Relaxed structures from a DFT study of CC(O)CCO adsorbed on Mo(321)

They can include metastable forms and reference structures, such as a clean host or a free molecule. Learned potentials proposed many of the starting structures, and made any amorphous part.

A slab (C4Mo66O2), relaxed in rev-vdW-DF2 with the first 30 atoms held:
72
Lattice="9.9571 0 0 -1.9914 11.1768 0 0 0 22.5" pbc="T T F"
Mo 0 0 6
Mo 7.966 1.863 6
Mo 5.974 3.726 6
Mo 3.983 5.588 6
Mo 1.991 7.451 6
Mo 0 9.314 6
Mo 2.987 0.532 6.841
Mo 0.996 2.395 6.841
Mo 8.961 4.258 6.841
Mo 6.97 6.121 6.841
Mo 4.978 7.983 6.841
Mo 2.987 9.846 6.841
Mo 5.974 1.065 7.683
Mo 3.983 2.927 7.683
Mo 1.991 4.79 7.683
Mo 0 6.653 7.683
Mo 7.966 8.516 7.683
Mo 5.974 10.379 7.683
Mo 8.961 1.597 8.525
Mo 6.97 3.46 8.525
Mo 4.978 5.322 8.525
Mo 2.987 7.185 8.525
Mo 0.996 9.048 8.525
Mo -0.996 10.911 8.525
Mo 3.983 0.266 9.366
Mo 1.991 2.129 9.366
Mo 0 3.992 9.366
Mo 7.966 5.854 9.366
Mo 5.974 7.717 9.366
Mo 3.983 9.58 9.366
Mo 6.992 0.788 10.2
Mo 4.99 2.665 10.236
Mo 2.988 4.523 10.198
Mo 0.994 6.384 10.171
Mo -0.974 8.255 10.211
Mo 6.989 10.108 10.211
Mo 0.043 1.307 11.072
Mo 8.005 3.185 11.069
Mo 6.01 5.039 11.085
Mo 4.015 6.88 11.075
Mo 2.026 8.744 11.068
Mo 0.04 10.624 11.067
Mo 3.014 1.861 11.94
Mo 1.014 3.738 11.897
Mo -0.961 5.608 11.864
Mo 7.011 7.431 11.906
Mo 5.016 9.293 11.908
Mo 3.02 11.131 11.893
Mo 8.009 0.501 12.763
Mo 6.064 2.273 12.765
Mo 4.066 4.268 12.798
Mo 1.969 6.12 12.78
Mo -0.004 7.976 12.779
Mo 7.984 9.839 12.757
Mo 1.005 1.093 13.499
Mo 8.994 2.977 13.473
Mo 6.95 4.773 13.543
Mo 2.929 8.56 13.513
Mo 0.954 10.402 13.487
Mo 4.92 6.745 13.566
Mo 7.937 7.138 14.235
Mo 5.961 9.047 14.23
Mo 3.926 10.84 14.233
Mo 4.038 1.612 14.273
Mo 1.84 3.475 14.341
Mo -0.145 5.349 14.337
C 5.44 3.533 14.388
C 3.861 5.362 14.838
C 2.433 5.675 14.792
C 4.317 4.029 15.123
O 3.463 3.086 15.71
O 1.5 5.273 15.699

A slab (C4Mo66O2), relaxed in rev-vdW-DF2 with the first 30 atoms held:
72
Lattice="9.9571 0 0 -1.9914 11.1768 0 0 0 22.5" pbc="T T F"
Mo 0 0 6
Mo 7.966 1.863 6
Mo 5.974 3.726 6
Mo 3.983 5.588 6
Mo 1.991 7.451 6
Mo 0 9.314 6
Mo 2.987 0.532 6.841
Mo 0.996 2.395 6.841
Mo 8.961 4.258 6.841
Mo 6.97 6.121 6.841
Mo 4.978 7.983 6.841
Mo 2.987 9.846 6.841
Mo 5.974 1.065 7.683
Mo 3.983 2.927 7.683
Mo 1.991 4.79 7.683
Mo 0 6.653 7.683
Mo 7.966 8.516 7.683
Mo 5.974 10.379 7.683
Mo 8.961 1.597 8.525
Mo 6.97 3.46 8.525
Mo 4.978 5.322 8.525
Mo 2.987 7.185 8.525
Mo 0.996 9.048 8.525
Mo -0.996 10.911 8.525
Mo 3.983 0.266 9.366
Mo 1.991 2.129 9.366
Mo 0 3.992 9.366
Mo 7.966 5.854 9.366
Mo 5.974 7.717 9.366
Mo 3.983 9.58 9.366
Mo 6.982 0.794 10.197
Mo 4.99 2.654 10.195
Mo 3.007 4.53 10.21
Mo 1.01 6.384 10.211
Mo -0.973 8.238 10.203
Mo 6.984 10.108 10.236
Mo 0.045 1.31 11.083
Mo 7.993 3.165 11.085
Mo 6.012 5.019 11.081
Mo 4.026 6.91 11.054
Mo 2.036 8.756 11.073
Mo 0.049 10.634 11.079
Mo 5.008 0.011 11.888
Mo 3.03 1.882 11.889
Mo 1.031 3.701 11.893
Mo -0.964 5.562 11.918
Mo 7.008 7.387 11.901
Mo 5.005 9.314 11.95
Mo 5.971 2.38 12.735
Mo 3.942 4.295 12.71
Mo 8.065 0.539 12.788
Mo 2 6.135 12.761
Mo 0.039 7.964 12.775
Mo 8.063 9.714 12.764
Mo 8.938 3.024 13.548
Mo 4.921 6.676 13.487
Mo 2.982 8.501 13.493
Mo 1.053 10.426 13.489
Mo 0.987 1.041 13.551
Mo 6.858 4.82 13.608
Mo 1.946 3.451 14.224
Mo 0.006 5.314 14.241
Mo 7.913 7.085 14.232
Mo 3.867 1.707 14.264
Mo 6.031 9.065 14.265
Mo 3.851 11.012 14.339
C 7.445 10.973 14.378
C 7.859 1.647 14.837
C 6.402 1.802 14.933
O 5.857 3.038 14.864
C 8.309 0.303 15.097
O 5.46 10.545 15.7
